Relaxed crystal structures

CsBaVSe4 (P21/m), relaxed in r2SCAN+rVV10:
{"group": "P2_1/m", "cell": {"a": 6.762, "b": 7.099, "c": 10.138, "beta": 110.4}, "sites": [["Cs", "2e", 0.1617, 0.25, 0.407], ["Ba", "2e", 0.2834, 0.25, 0.9735], ["V", "2e", 0.6647, 0.25, 0.7926], ["Se", "2e", 0.838, 0.25, 0.0325], ["Se", "2e", 0.89, 0.25, 0.6731], ["Se", "4f", 0.452, 0.5054, 0.737]]}

Cu2GaSe3 (Cc), relaxed in r2SCAN+rVV10:
{"group": "Cc", "cell": {"a": 6.782, "b": 11.73, "c": 6.714, "beta": 109.52}, "sites": [["Cu", "4a", 0, 0.0831, 0], ["Cu", "4a", 0.0098, 0.2498, 0.5022], ["Ga", "4a", 0.0146, 0.4137, 0.0115], ["Se", "4a", 0.3771, 0.0848, 0.1255], ["Se", "4a", 0.3799, 0.2533, 0.6289], ["Se", "4a", 0.3892, 0.4159, 0.1278]]}

Hg4CdTeSe4 (I-4m2), relaxed in r2SCAN+rVV10:
{"group": "I-4m2", "cell": {"a": 4.404, "c": 30.912}, "sites": [["Hg", "4e", 0, 0, 0.1942], ["Hg", "4e", 0, 0, 0.4037], ["Cd", "2a", 0, 0, 0], ["Te", "2c", 0, 0.5, 0.25], ["Se", "4f", 0, 0.5, 0.0476], ["Se", "4f", 0, 0.5, 0.6452]]}

Hg4CdTeSe4 (I-4m2), relaxed in PBEsol:
{"group": "I-4m2", "cell": {"a": 4.389, "c": 30.906}, "sites": [["Hg", "4e", 0, 0, 0.1943], ["Hg", "4e", 0, 0, 0.4036], ["Cd", "2a", 0, 0, 0], ["Te", "2c", 0, 0.5, 0.25], ["Se", "4f", 0, 0.5, 0.0477], ["Se", "4f", 0, 0.5, 0.6453]]}

CuPdSe2 (Pmna), relaxed in r2SCAN+rVV10:
{"group": "Pmna", "cell": {"a": 6.365, "b": 4.947, "c": 5.34}, "sites": [["Cu", "2a", 0, 0, 0], ["Pd", "2c", 0.5, 0.5, 0], ["Se", "4g", 0.25, 0.2412, 0.25]]}

CuPdSe2 (C2/m), relaxed in r2SCAN+rVV10:
{"group": "C2/m", "cell": {"a": 13.103, "b": 3.703, "c": 6.754, "beta": 108.11}, "sites": [["Cu", "4i", 0.1882, 0, 0.4025], ["Pd", "4i", 0.3928, 0, 0.2204], ["Se", "4i", 0.0089, 0, 0.1916], ["Se", "4i", 0.7631, 0, 0.2305]]}

GeSi2Se6 (Fdd2), relaxed in r2SCAN+rVV10:
{"group": "Fdd2", "cell": {"a": 11.999, "b": 23.466, "c": 7.158}, "sites": [["Ge", "8a", 0, 0, 0], ["Si", "16b", 0.1226, 0.1375, -0.0061], ["Se", "16b", 0.0498, 0.0752, 0.2065], ["Se", "16b", 0.1681, 0.9776, 0.8404], ["Se", "16b", 0.059, 0.1252, 0.6945]]}
